Relaxed structures: amorphous SiO2/HfO2 with an oxide layer of 75% Li and 25% Bi

Each slab has the added oxide between SiO2 below and HfO2 above. Learned potentials melted, quenched and relaxed it. DFT then relaxed only its middle, for up to 12 steps.

A slab (Bi2Hf24Li6O102Si24), relaxed in r2SCAN:
158
Lattice="10.5 0 0 0 10.5 0 0 0 28" pbc="T T F"
O 0.8 4.905 5.297
O 2.121 7.28 5.281
O 0.813 2.128 5.642
O 3.674 9.359 5.586
O 4.831 1.484 5.69
O 10.127 7.461 5.652
O 3.021 3.514 5.758
Si 0.868 6.426 5.864
O 6.137 9.443 5.921
Si 1.425 3.586 6.045
O 0.05 10.174 6.055
Si 4.831 10.38 6.164
Si 3.241 7.932 6.252
Si 4.372 2.923 6.446
O 5.405 4.219 6.43
O 4.287 6.705 6.437
Si 9.913 8.779 6.605
O 6.742 6.724 6.673
Si 0.687 0.964 6.792
O 8.355 8.876 6.835
Si 6.857 8.357 6.917
Si 5.452 5.758 7.044
O 2.126 0.716 7.535
O 1.055 6.288 7.483
O 1.073 3.748 7.62
O 2.691 8.242 7.77
O 4.603 10.493 7.757
O 10.264 1.556 8.016
O 4.023 2.496 7.989
O 0.096 8.623 8.068
Si 3.498 0.993 8.387
Si 1.317 7.613 8.373
O 6.269 8.581 8.403
O 5.309 5.519 8.65
Si 0.381 2.865 8.775
O 9.517 3.345 9.619
O 3.749 0.83 9.943
O 1.421 7.431 9.947
Si 6.749 8.322 9.938
O 1.359 2.446 9.989
O 8.136 7.523 10.052
Si 5.056 5.947 10.189
O 1.303 4.924 10.534
O 3.528 6.031 10.602
O 5.626 7.385 10.595
O 8.101 1.23 10.685
Si 8.873 2.614 10.942
O 6.805 9.607 10.862
O 3.475 3.213 10.994
Si 2.009 6.321 11.02
Si 1.896 3.525 11.11
O 5.82 4.907 11.124
Si 4.065 1.724 11.255
Li 8.123 5.757 11.312
Bi 9.844 8.05 11.447
O 5.572 2.223 11.68
O 7.817 3.655 11.651
Si 7.762 0.062 11.782
Si 6.228 3.662 12.045
O 9.951 2.277 12.065
O 9.117 9.772 12.169
O 3.328 0.733 12.296
O 1.621 6.763 12.484
O 1.732 3.607 12.71
O 8.939 6.818 12.822
O 7.057 0.474 13.154
O 6.019 4.259 13.536
Si 2.871 0.383 13.805
Hf 0.231 2.743 13.779
O 1.452 1.08 14.111
O 9.7 4.605 14.088
Si 9.29 6.16 14.274
Li 6.698 7.713 14.279
O 2.751 9.308 14.289
O 4.118 1 14.646
Bi 2.387 5.355 14.661
O 5.353 9.011 14.74
Hf 6.276 0.373 15.028
O 3.784 6.886 14.954
Li 0.554 8.985 15.031
Si 5.668 3.825 15.102
O 7.873 6.469 15.053
O 0.019 6.882 15.111
O 4.049 3.691 15.21
Si 3.888 8.486 15.232
O 9.661 2.203 15.286
O 6.515 2.471 15.341
Li 8.527 3.658 15.485
O 1.711 2.982 16.215
O 7.58 10.078 16.208
Hf 3.504 1.905 16.388
O 6.008 4.857 16.358
O 10.331 9.966 16.425
Hf 0.242 1.473 16.774
O 1.841 5.516 16.753
O 3.578 8.764 16.819
O 2.143 0.602 16.935
O 5.214 0.67 16.91
O 8.938 4.86 17.026
Hf 7.315 6.476 17.088
Hf 0.03 6.498 17.25
O 5.977 7.806 17.512
Li 6.977 1.397 17.58
Li 3.105 6.861 17.585
O 8.892 7.701 17.602
O 8.878 1.542 17.673
Hf 8.851 9.819 17.842
O 1.311 7.79 17.937
O 3.78 2.969 18.064
Hf 5.356 9.579 18.196
Hf 1.956 4.099 18.252
Hf 1.882 9.616 18.298
O 0.381 2.802 18.411
Hf 5.416 4.196 18.426
O 6.918 2.941 18.507
Hf 8.893 3.457 18.501
O 0.155 0.007 18.836
O 3.656 5.399 18.809
O 6.995 5.511 18.824
O 7.083 10.395 18.822
O 0.256 5.318 18.852
O 3.647 10.339 18.944
O 1.891 4.124 20.472
O 5.388 4.126 20.474
O 8.889 4.12 20.476
O 1.89 9.372 20.488
O 5.388 9.373 20.488
O 8.889 9.37 20.486
O 1.89 1.398 20.675
O 5.393 1.398 20.677
O 8.89 1.393 20.68
O 8.892 6.648 20.673
O 1.889 6.65 20.673
O 5.395 6.65 20.677
Hf 0.142 0.284 20.971
Hf 3.64 0.285 20.971
Hf 7.139 0.283 20.973
Hf 0.141 5.536 20.958
Hf 3.641 5.538 20.958
Hf 7.143 5.536 20.961
Hf 1.892 2.874 22.057
Hf 5.391 2.874 22.058
Hf 8.892 2.869 22.06
Hf 1.891 8.117 22.067
Hf 5.393 8.119 22.069
Hf 8.892 8.116 22.067
O 0.143 4.165 22.428
O 3.637 4.166 22.429
O 7.137 4.163 22.43
O 0.141 9.411 22.443
O 3.639 9.412 22.443
O 7.136 9.41 22.444
O 0.141 1.726 22.49
O 3.641 1.727 22.488
O 7.141 1.725 22.493
O 0.14 6.97 22.489
O 3.641 6.971 22.487
O 7.146 6.97 22.491

A slab (Bi2Hf24Li6O102Si24), relaxed in r2SCAN:
158
Lattice="10.5 0 0 0 10.5 0 0 0 28" pbc="T T F"
O 8.537 1.519 5.31
O 7.627 9.33 5.347
O 7.318 6.586 5.412
O 9.685 7.836 5.543
O 8.149 4.062 5.585
O 0.241 3.421 5.653
O 1.026 5.926 5.817
Si 7.677 0.293 6.041
Si 9.214 2.897 5.97
O 5.529 4.662 5.957
Si 8.112 7.9 5.977
Si 7.079 5.138 6.147
O 2.837 4.144 6.204
Si 0.442 7.311 6.395
O 6.146 0.677 6.475
Si 1.261 4.443 6.454
O 1.574 8.473 6.661
Si 4.309 4.074 6.883
O 4.557 2.524 7.195
O 8.451 0.153 7.459
O 9.367 2.627 7.567
O 7.882 7.853 7.598
O 7.405 5.312 7.739
Si 5.653 1.527 7.794
O 10.353 6.924 7.846
O 3.285 7.091 7.959
Si 2.449 8.462 8.045
O 0.984 4.418 8.074
Si 8.473 1.536 8.327
O 4.376 4.827 8.317
O 7.002 2.208 8.397
O 3.362 9.729 8.393
Si 7.291 6.694 8.587
O 5.745 7.101 8.735
Si 4.351 6.326 8.893
O 4.884 0.978 9.101
O 1.454 8.321 9.326
Si 0.344 7.152 9.429
Si 0.43 4.292 9.548
O 9.327 1.328 9.673
O 9.308 4.253 9.711
Si 4.088 10.253 9.774
O 0.882 5.771 10.11
O 7.755 6.555 10.093
O 0.937 2.92 10.277
O 3.886 6.304 10.418
Li 9.504 9.902 10.388
O 9.836 7.79 10.552
O 5.268 9.516 10.619
Si 10.285 1.886 10.899
O 2.909 10.445 10.925
O 7.869 10.153 11.043
O 7.088 3.777 11.143
Si 8.66 4.14 11.209
Si 8.62 6.992 11.403
O 0.222 0.56 11.623
Si 6.417 10.303 11.551
O 5.867 1.388 11.692
O 9.439 2.878 11.902
O 9.094 5.507 11.966
Si 3.755 6.609 11.973
O 3.179 8.077 12.159
Li 3.983 1.658 12.283
Si 6.365 2.848 12.29
Si 2.662 9.609 12.367
O 4.832 3.488 12.516
O 8.06 7.78 12.613
O 2.943 5.379 12.734
O 5.147 6.208 12.81
O 6.225 9.751 13.089
O 1.37 9.49 13.314
O 3.71 10.45 13.304
Si 4.378 4.807 13.378
Bi 9.678 9.949 13.457
O 7.226 2.836 13.596
Li 6.443 7.698 13.581
Li 9.067 2.932 14.218
Si 5.051 10.02 14.199
Bi 0.453 6.327 14.379
O 9.812 1.074 14.792
O 4.398 4.49 14.91
O 9.795 4.725 14.892
O 9.968 8.123 14.912
O 4.907 8.577 14.889
O 5.255 0.91 15
Li 6.554 2.411 15.189
Li 1.922 9.858 15.231
O 8.424 2.894 16.534
O 0.735 6.369 16.567
O 3.352 9.905 16.611
O 3.411 6.511 16.685
O 5.945 6.455 16.701
O 0.691 9.941 16.697
O 8.643 9.866 16.72
Hf 9.756 1.147 16.843
O 0.532 2.888 16.758
O 5.589 2.904 16.799
O 8.708 6.425 16.83
Hf 9.69 4.583 16.945
Hf 4.675 4.874 16.896
Hf 4.722 0.987 17.007
Hf 4.613 8.172 16.988
Hf 9.769 8.188 17.01
O 5.908 9.861 16.961
O 3.031 4.455 18.03
O 3.035 1.397 18.074
Hf 7.14 2.91 18.237
Hf 1.99 6.432 18.188
Hf 1.967 9.952 18.223
Hf 1.73 2.924 18.331
Hf 7.249 6.427 18.282
Hf 7.325 9.903 18.33
O 8.329 1.216 18.41
O 8.288 4.581 18.472
O 3.089 8.208 18.46
O 0.592 8.116 18.634
O 8.368 8.168 18.575
O 0.544 1.117 18.714
O 5.801 1.171 18.739
O 0.535 4.727 18.685
O 5.775 4.714 18.682
O 5.81 8.079 18.725
O 1.702 2.903 20.39
O 6.95 2.908 20.369
O 1.701 6.407 20.393
O 6.948 6.412 20.372
O 1.702 9.909 20.392
O 6.947 9.918 20.368
O 4.42 2.91 20.573
O 9.675 2.904 20.578
O 4.418 6.411 20.57
O 9.675 6.408 20.58
O 4.418 9.911 20.571
O 9.674 9.907 20.575
Hf 0.292 1.156 20.872
Hf 5.537 1.161 20.852
Hf 0.29 4.656 20.875
Hf 5.536 4.661 20.853
Hf 0.291 8.159 20.874
Hf 5.535 8.162 20.851
Hf 2.957 2.907 21.972
Hf 8.198 2.906 21.958
Hf 2.957 6.408 21.972
Hf 8.198 6.409 21.959
Hf 2.957 9.909 21.973
Hf 8.198 9.909 21.957
O 1.661 1.16 22.349
O 6.905 1.165 22.329
O 1.66 4.658 22.349
O 6.904 4.663 22.326
O 1.661 8.16 22.349
O 6.905 8.168 22.322
O 4.106 1.157 22.39
O 9.347 1.155 22.391
O 4.104 4.66 22.387
O 9.344 4.656 22.39
O 4.105 8.158 22.389
O 9.345 8.159 22.392

A slab (Bi2Hf24Li6O102Si24), relaxed in r2SCAN:
158
Lattice="10.5 0 0 0 10.5 0 0 0 28" pbc="T T F"
O 0.289 7.352 5.26
O 8.168 8.371 5.259
O 7.539 0.433 5.419
O 5.524 9.154 5.39
O 8.546 5.795 5.468
O 2.95 8.216 5.465
O 7.878 3.098 5.794
Si 9.219 7.242 5.793
Si 7.068 9.426 5.86
O 3.415 0.221 6.121
Si 4.06 9.236 6.12
O 9.895 1.526 6.187
O 10.325 4.081 6.165
Si 1.636 7.568 6.187
Si 8.265 1.59 6.296
O 1.94 2.366 6.314
Si 8.732 4.411 6.287
Si 0.412 2.685 6.73
O 2.099 6.208 6.959
Si 2.875 1.327 7.165
O 9.375 7.399 7.411
O 1.203 8.597 7.376
O 7.112 9.356 7.492
O 4.313 8.902 7.671
O 4.19 2.051 7.81
O 8.316 4.594 7.831
O 7.849 1.303 7.874
O 9.588 9.929 8.124
Si 10.303 8.498 8.174
O 1.874 0.763 8.355
O 0.317 2.795 8.359
O 5.764 4.244 8.36
O 3.12 4.274 8.385
Si 2.657 5.803 8.434
Si 8.041 10.284 8.46
Si 4.426 3.384 8.713
O 3.954 6.67 8.89
Si 7.23 4.472 9.045
Si 4.223 8.244 9.139
Si 1.034 1.737 9.373
O 1.444 5.883 9.499
O 7.189 5.928 9.732
O 0.105 8.147 9.7
O 5.549 8.532 9.991
O 2.972 8.734 10.048
O 7.476 10.344 9.972
O 4.59 3.041 10.232
O 7.614 3.484 10.328
O 0.161 0.815 10.41
O 1.924 2.633 10.399
Si 0.522 6.783 10.449
O 8.046 8.107 10.707
O 9.646 6.028 10.811
Si 6.777 9.105 10.845
Si 8.093 6.531 10.913
Li 8.637 0.309 11.443
Si 2.598 8.553 11.616
Si 4.687 2.464 11.699
O 1.444 7.286 11.73
O 4.825 0.91 11.793
Si 7.506 3.112 11.944
Si 0.597 0.384 11.969
Si 1.854 3.022 11.973
O 1.904 9.942 12.048
O 7.785 1.602 12.324
O 5.909 3.378 12.405
O 1.099 4.36 12.367
O 7.436 6.169 12.353
O 6.634 9.403 12.4
O 3.393 3.065 12.525
O 3.831 8.185 12.541
O 9.89 10.133 12.632
O 0.979 1.825 12.697
O 8.538 3.977 12.918
Li 4.532 4.491 13.351
Si 8.376 5.53 13.535
O 9.768 6.299 13.595
Bi 6.045 0.475 13.659
Li 10.317 3.349 13.675
Hf 1.292 5.881 13.759
O 3.297 5.624 13.936
Li 0.446 8.94 13.95
Li 9.257 0.076 14.311
O 1.712 7.71 14.496
Bi 3.805 7.627 14.582
O 7.617 5.395 14.948
O 7.647 0.008 15.174
O 0.66 4.624 15.208
O 4.481 10.018 15.178
O 0.242 10.124 15.315
O 5.895 6.809 16.839
O 5.812 1.562 16.868
O 9.441 1.569 16.916
Hf 7.606 5.703 16.915
O 9.488 6.784 16.861
Hf 4.338 0.062 17.014
Hf 7.63 0.422 17.042
Hf 0.485 5.284 17.039
O 2.31 6.196 17.047
Hf 0.441 0.063 17.089
O 2.408 0.931 17.075
Li 4.285 5.334 17.509
O 9.104 4.395 17.625
O 6.487 4.332 17.798
O 3.822 8.789 17.847
O 6.192 9.672 17.804
O 9.025 9.652 17.819
O 0.946 3.649 18.135
O 3.898 3.616 18.138
O 0.925 8.859 18.114
Hf 2.449 2.356 18.543
Hf 5.703 2.732 18.508
Hf 9.536 2.696 18.535
Hf 2.402 7.506 18.492
Hf 5.709 7.847 18.459
Hf 9.56 7.886 18.512
O 7.652 1.706 18.912
O 7.652 6.943 18.86
O 4.183 1.203 19.043
O 0.583 1.303 19.049
O 0.575 6.479 19.038
O 4.184 6.558 19.078
O 2.392 2.538 20.665
O 5.888 2.534 20.664
O 9.392 2.532 20.664
O 2.384 7.786 20.66
O 5.891 7.783 20.661
O 9.393 7.783 20.662
O 2.391 0.011 20.856
O 5.891 0.007 20.853
O 9.391 0.007 20.853
O 2.39 5.259 20.855
O 5.891 5.258 20.855
O 9.391 5.255 20.851
Hf 0.642 1.127 21.147
Hf 4.142 1.128 21.148
Hf 7.641 1.125 21.146
Hf 0.64 6.377 21.144
Hf 4.14 6.375 21.143
Hf 7.643 6.374 21.144
Hf 2.39 3.792 22.248
Hf 5.89 3.79 22.247
Hf 9.391 3.79 22.246
Hf 2.389 9.04 22.244
Hf 5.89 9.04 22.243
Hf 9.391 9.039 22.244
O 0.641 2.5 22.619
O 4.141 2.5 22.62
O 7.64 2.499 22.615
O 0.64 7.748 22.617
O 4.137 7.75 22.611
O 7.643 7.749 22.614
O 0.638 4.941 22.673
O 4.14 4.942 22.673
O 7.642 4.941 22.674
O 0.639 10.191 22.674
O 4.141 10.19 22.673
O 7.64 10.19 22.673

A slab (Bi2Hf24Li6O102Si24), relaxed in r2SCAN:
158
Lattice="10.5 0 0 0 10.5 0 0 0 28" pbc="T T F"
O 8.62 4.161 5.276
O 0.747 5.16 5.434
O 5.714 4.137 5.469
O 2.702 7.331 5.562
O 5.277 7.773 5.748
O 3.892 2.138 5.896
Si 7.195 4.681 5.947
O 7.341 6.293 5.885
Si 10.064 4.243 6.096
O 3.81 9.864 6.073
O 3.202 4.806 6.184
Si 2.022 5.938 6.151
Si 4.367 3.67 6.319
Si 3.845 8.242 6.316
O 0.061 2.708 6.445
O 7.486 8.92 6.534
Si 6.628 7.547 6.602
O 9.301 0.423 6.715
Si 3.911 0.792 6.854
O 9.757 8.275 7.448
Si 8.727 9.537 7.365
O 7.202 4.192 7.484
O 9.688 4.899 7.547
O 1.394 6.51 7.534
Si 9.943 1.676 7.569
O 2.667 0.768 7.865
O 5.21 1.019 7.85
O 4.679 3.568 7.908
O 3.847 7.892 7.92
O 6.277 7.185 8.169
Si 0.535 7.675 8.254
Si 8.517 4.153 8.404
O 8.979 2.593 8.521
O 1.433 8.998 8.498
O 0.371 0.977 8.701
Si 5.148 2.332 8.837
O 8.257 10.079 8.816
Si 1.675 0.043 8.902
Si 4.896 7.31 9.027
O 6.525 2.697 9.616
O 8.281 5.055 9.672
O 0.043 7.093 9.673
O 4.241 6.068 9.845
O 4.152 1.889 10.027
O 5.155 8.497 10.1
O 2.232 0.234 10.395
Si 8.463 10.05 10.463
O 9.996 10.197 10.962
Si 7.012 2.386 11.128
O 8.024 8.617 11.135
O 7.654 0.864 11.162
Si 3.449 0.962 11.166
O 1.86 5.945 11.208
Si 0.415 6.715 11.194
Si 8.368 5.064 11.262
Si 3.484 5.988 11.31
O 8.11 3.492 11.662
O 9.851 5.559 11.704
O 7.267 6.149 11.743
Si 4.734 8.677 11.65
O 4.276 10.216 11.841
O 4.016 4.639 12.043
O 3.744 7.438 12.028
O 5.786 2.544 12.147
O 0.315 8.003 12.134
O 3.247 2.071 12.358
Si 7.444 7.669 12.353
Si 0.011 9.604 12.448
O 6.015 8.437 12.602
Si 4.415 3.198 12.762
O 1.389 10.283 12.895
Li 8.367 1.043 13.133
O 9.319 9.932 13.479
Bi 1.068 4.499 13.874
O 7.961 7.443 13.853
O 4.607 3.335 14.332
Li 6.314 8.554 14.449
O 0.165 6.264 14.528
Bi 2.238 0.432 14.728
O 7.815 1.507 14.808
O 2.72 5.532 14.92
O 2.081 2.705 15.137
O 10.158 3.587 15.091
Li 8.322 3.221 15.381
O 4.881 7.967 15.351
Hf 9.088 6.681 15.478
O 0.285 0.753 15.601
Hf 8.8 10.466 15.582
Li 6.176 0.987 15.674
O 6.891 9.647 15.745
Li 6.213 6.112 15.937
O 2.243 9.06 15.913
Hf 3.539 3.891 16.013
O 7.887 5.094 15.975
Hf 3.231 7.191 16.026
O 9.312 8.512 16.188
Hf 0.458 2.581 16.626
O 4.628 5.493 16.677
O 4.841 0.347 17.069
O 1.669 4.21 17.116
Hf 5.631 8.967 17.161
O 9.043 2.86 17.33
O 4.166 2.866 17.549
O 1.662 7.274 17.519
O 8.725 0.051 17.559
O 1.931 1.044 17.602
O 9.448 6.464 17.625
O 6.777 7.178 17.553
O 4.173 7.686 17.809
Hf 1.557 9.36 17.836
Hf 8.447 4.719 17.928
Hf 8.559 8.542 18.152
Hf 3.789 1.197 18.436
Hf 1.347 5.595 18.52
Hf 5.094 6.061 18.599
Li 8.54 1.473 18.75
O 6.649 4.634 18.826
O 6.767 9.358 18.842
O 10.259 4.41 18.938
O 10.367 9.106 18.874
O 3.155 9.709 18.908
O 3.253 5.216 18.994
O 1.471 2.657 20.484
O 4.97 2.662 20.481
O 8.478 2.657 20.483
O 1.475 7.906 20.491
O 4.974 7.911 20.489
O 8.483 7.905 20.492
O 1.473 5.185 20.684
O 4.974 5.189 20.677
O 8.475 5.185 20.681
O 1.47 10.434 20.687
O 4.972 10.436 20.681
O 8.475 10.432 20.685
Hf 3.224 4.074 20.965
Hf 6.723 4.075 20.964
Hf 10.224 4.072 20.969
Hf 3.221 9.322 20.974
Hf 6.722 9.323 20.973
Hf 10.224 9.32 20.978
Hf 1.471 1.411 22.072
Hf 4.971 1.412 22.066
Hf 8.473 1.409 22.07
Hf 1.474 6.657 22.076
Hf 4.976 6.658 22.071
Hf 8.477 6.656 22.075
O 3.221 2.707 22.44
O 6.72 2.706 22.436
O 10.222 2.705 22.445
O 3.223 7.954 22.448
O 6.725 7.954 22.445
O 3.222 0.266 22.496
O 6.72 0.266 22.494
O 10.221 0.264 22.5
O 3.228 5.512 22.493
O 6.724 5.512 22.492
O 10.223 5.51 22.497
O 10.227 7.952 22.454

A slab (Bi2Hf24Li6O102Si24), relaxed in r2SCAN:
158
Lattice="10.5 0 0 0 10.5 0 0 0 27" pbc="T T F"
O 6.755 5.609 5.117
O 3.919 6.022 5.108
O 9.316 6.219 5.125
O 10.026 8.776 5.124
O 8.464 3.611 5.292
O 1.366 6.71 5.29
O 8.96 0.891 5.506
Si 8.218 5.173 5.691
Si 10.4 7.28 5.692
O 2.693 2.35 5.804
Si 5.292 5.45 5.791
O 5.055 3.831 5.858
O 0.951 0.298 5.972
Si 9.948 10.167 5.974
Si 2.692 6.386 6.142
Si 8.991 2.382 6.211
O 4.995 1.237 6.499
Si 4.161 2.634 6.476
O 0.071 2.704 6.483
Si 1.38 1.749 6.57
O 3.12 7.67 7.036
O 5.299 9.043 7.11
O 2.547 5.173 7.235
O 5.401 6.365 7.158
O 8.339 5.241 7.31
O 10.437 7.407 7.323
O 9.418 9.768 7.472
Si 5.199 0.071 7.625
O 8.08 2.36 7.565
Si 4.609 7.704 7.693
O 3.86 3.095 7.998
O 1.715 1.569 8.133
O 6.625 0.3 8.333
Si 9.597 8.398 8.322
O 3.906 0.121 8.603
Si 3.162 4.442 8.563
O 8.208 7.57 8.591
Si 8.342 5.941 8.751
Si 7.692 1.513 8.942
Si 2.571 0.84 9.303
O 4.492 7.746 9.288
Li 5.841 3.925 9.405
O 4.274 5.063 9.543
O 9.724 5.724 9.59
O 9.147 1.07 9.734
O 7.105 5.437 9.682
O 2.059 4.347 9.752
O 10.254 8.357 9.803
O 6.885 2.462 9.919
O 1.283 0.226 10.143
O 3.335 1.801 10.334
Li 0.453 4.489 10.743
Si 9.881 7.015 10.681
Si 10.396 0.846 10.845
Si 4.361 7.523 10.893
Si 3.157 4.81 11.037
Si 7.088 6.079 11.209
O 8.374 7.051 11.297
O 3.293 6.409 11.417
O 5.827 7.027 11.436
O 0.414 2.245 11.627
O 4.339 3.766 11.631
O 0.532 6.493 11.621
O 4.186 8.964 11.598
Si 4.004 2.175 11.739
Li 6.702 2.885 11.74
O 9.799 10.376 11.98
O 5.367 1.44 12.147
Bi 6.054 9.905 12.124
O 1.949 4.286 12.153
O 7.102 4.818 12.217
Si 1.479 2.84 12.796
O 2.857 1.895 12.864
O 9.578 8.118 13.315
O 9.338 5.057 13.454
Si 9.666 9.73 13.508
Bi 0.269 6.509 13.725
Si 7.761 4.886 13.775
O 5.346 9.862 14.028
O 8.141 10.176 14.003
O 1.015 3.065 14.28
O 0.48 10.087 14.361
Li 3.935 1.113 14.521
O 7.343 3.49 14.46
O 7.178 6.17 14.534
Li 4.101 8.486 14.664
Hf 6.79 10.007 15.529
O 2.635 1.238 15.923
O 5.274 1.369 15.914
O 2.679 8.24 15.961
O 2.716 4.913 16.135
O 5.343 8.28 16.062
O 0.196 4.929 16.192
O 7.838 8.456 16.197
O 0.153 1.358 16.271
Hf 6.608 2.922 16.273
Hf 1.44 3.043 16.289
O 5.639 4.793 16.329
O 0.16 8.148 16.26
Hf 1.309 10.044 16.264
O 7.693 1.116 16.398
Hf 6.634 6.714 16.395
Hf 1.555 6.577 16.671
O 8.232 3.267 17.46
Hf 4.006 1.253 17.589
O 8.242 6.387 17.566
Hf 9.343 1.296 17.7
O 2.969 3.023 17.75
Hf 4.101 4.796 17.664
Hf 4.086 8.389 17.694
Hf 9.256 8.37 17.714
Hf 9.492 4.804 17.765
O 2.885 10.033 17.772
O 2.991 6.603 18.034
O 5.513 2.865 18.119
O 0.24 3.082 18.147
O 5.479 6.621 18.144
O 0.244 10.023 18.056
O 5.412 10.09 18.13
Li 6.85 0.659 18.172
O 0.245 6.529 18.247
O 8.309 10.075 18.196
O 4.292 1.279 19.824
O 9.542 1.284 19.821
O 4.296 4.78 19.824
O 9.546 4.786 19.823
O 4.298 8.285 19.827
O 9.549 8.278 19.824
O 1.567 1.279 20.017
O 6.817 1.281 20.02
O 1.571 4.78 20.019
O 6.821 4.781 20.018
O 1.576 8.279 20.018
O 6.823 8.278 20.02
Hf 0.453 3.03 20.305
Hf 5.703 3.031 20.307
Hf 0.455 6.531 20.308
Hf 5.707 6.53 20.308
Hf 0.456 10.028 20.304
Hf 5.704 10.029 20.309
Hf 3.038 1.278 21.406
Hf 8.288 1.28 21.405
Hf 3.038 4.777 21.408
Hf 8.29 4.78 21.407
Hf 3.042 8.279 21.409
Hf 8.292 8.279 21.408
O 1.889 3.027 21.834
O 4.33 3.029 21.776
O 7.14 3.032 21.835
O 9.58 3.032 21.774
O 1.892 6.53 21.837
O 4.333 6.527 21.777
O 7.143 6.529 21.837
O 9.584 6.53 21.779
O 1.891 10.028 21.833
O 4.333 10.031 21.782
O 7.142 10.028 21.834
O 9.582 10.032 21.772

A slab (Bi2Hf24Li6O102Si24), relaxed in r2SCAN:
158
Lattice="10.5 0 0 0 10.5 0 0 0 28" pbc="T T F"
O 9.346 1.275 5.543
O 10.116 6.56 5.529
O 10.09 9.16 5.459
O 9.196 4.045 5.675
O 2.081 8.043 5.768
Si 0.441 7.893 6.04
O 7.469 5.895 6.209
Si 9.2 10.285 6.235
Si 9.087 5.543 6.32
O 7.614 9.796 6.331
O 4.703 9.292 6.359
O 5.853 1.203 6.525
Si 9.341 2.633 6.464
O 4.55 5.86 6.516
Si 3.198 8.731 6.841
Si 6.062 10.117 6.87
O 5.995 3.833 6.986
Si 6.083 5.442 6.982
O 8.076 2.392 7.444
O 0.166 2.857 7.366
O 2.293 9.936 7.435
Si 6.465 2.39 7.468
O 10.027 10.475 7.64
Si 3.392 6.002 7.717
O 0.282 7.858 7.682
O 1.754 5.787 7.783
O 9.614 5.577 7.897
O 3.493 7.612 7.994
Si 1.002 10.329 8.335
O 6.267 6.156 8.425
Si 0.398 6.431 8.492
O 6.15 9.936 8.487
O 3.85 4.76 8.687
O 1.461 1.271 8.916
Si 0.568 2.601 8.908
O 6.029 2.026 8.986
O 1.413 3.825 9.494
Si 6.34 0.596 9.668
O 0.946 9.394 9.664
O 9.783 2.311 9.812
Si 2.931 4.163 9.935
O 0.463 6.78 10.04
Si 6.391 6.084 10.052
O 7.831 0.627 10.285
O 3.644 2.785 10.363
O 9.023 8.561 10.354
O 7.449 4.919 10.509
O 6.768 7.567 10.512
Si 0.097 8.313 10.5
O 5.198 0.647 10.89
O 5.04 5.885 10.933
Si 9.051 1.474 10.964
O 2.682 5.223 11.157
Si 4.689 2.169 11.423
O 5.997 3.073 11.512
Si 7.962 8.051 11.508
O 10.087 0.533 11.798
Si 7.361 3.869 11.761
O 8.46 2.66 11.9
Li 5.324 9.404 11.939
Si 3.825 6.03 11.996
O 0.398 8.463 12.07
O 7.247 9.309 12.258
O 3.465 7.598 12.388
O 8.568 6.97 12.497
Si 0.191 9.883 12.831
O 4.016 2.338 12.881
O 7.342 4.557 13.207
O 4.184 5.146 13.335
O 1.774 10.047 13.29
Si 3.064 8.941 13.461
O 4.369 9.858 13.46
Si 4.171 3.578 14.002
O 9.721 9.916 14.126
Bi 7.341 9.975 14.294
Bi 8.544 5.785 14.397
Li 7.655 3.091 14.518
Li 0.972 4.043 14.69
O 5.569 3.278 14.759
O 2.778 3.474 14.811
O 9.574 3.845 14.753
Li 4.556 7.082 14.752
O 2.771 8.145 14.812
O 6.362 8.232 14.864
Li 4.232 0.518 15.03
Li 0.567 0.396 15.246
O 0.798 1.923 16.425
O 7.826 2.041 16.403
O 4.268 1.854 16.537
O 7.664 4.6 16.459
O 0.904 4.446 16.636
O 0.754 7.212 16.603
O 4.419 7.18 16.626
O 0.85 9.723 16.649
O 4.38 9.711 16.59
O 7.924 9.764 16.559
O 7.988 7.24 16.684
Hf 5.995 3.173 16.844
Hf 9.606 3.193 16.777
O 4.311 4.422 16.787
Hf 2.607 3.172 16.91
Hf 6.115 8.349 16.949
Hf 2.59 8.358 16.859
Hf 9.648 8.374 17.114
Hf 4.324 0.528 18.133
Hf 7.83 0.64 18.087
Hf 0.863 5.797 18.145
Hf 0.846 0.597 18.15
Hf 4.359 5.814 18.189
Hf 7.847 5.786 18.16
O 6.087 1.689 18.287
O 9.577 1.691 18.269
O 2.592 6.927 18.324
O 2.555 1.694 18.361
O 6.139 6.92 18.416
O 9.533 4.392 18.475
O 9.631 6.937 18.538
O 2.561 4.411 18.619
O 6.145 4.387 18.584
O 2.615 9.649 18.557
O 6.142 9.674 18.562
O 9.593 9.685 18.626
O 0.842 0.302 20.265
O 4.353 0.297 20.269
O 7.853 0.302 20.267
O 4.353 5.547 20.264
O 0.837 5.55 20.262
O 7.841 5.553 20.265
O 0.842 3.026 20.456
O 4.345 3.021 20.453
O 7.843 3.026 20.458
O 0.848 8.277 20.451
O 4.35 8.274 20.457
O 7.849 8.275 20.462
Hf 2.594 4.14 20.743
Hf 6.094 4.144 20.748
Hf 9.591 4.145 20.746
Hf 2.599 9.393 20.748
Hf 9.598 9.397 20.749
Hf 6.101 9.393 20.751
Hf 0.843 1.56 21.847
Hf 4.346 1.559 21.848
Hf 7.845 1.559 21.848
Hf 0.845 6.81 21.842
Hf 4.347 6.807 21.845
Hf 7.847 6.807 21.849
O 2.595 0.268 22.216
O 6.102 0.269 22.22
O 9.598 0.269 22.222
O 2.595 5.517 22.207
O 6.096 5.517 22.221
O 9.592 5.519 22.217
O 2.594 2.709 22.273
O 6.091 2.71 22.277
O 9.593 2.711 22.275
O 2.595 7.957 22.273
O 6.095 7.959 22.279
O 9.601 7.96 22.275
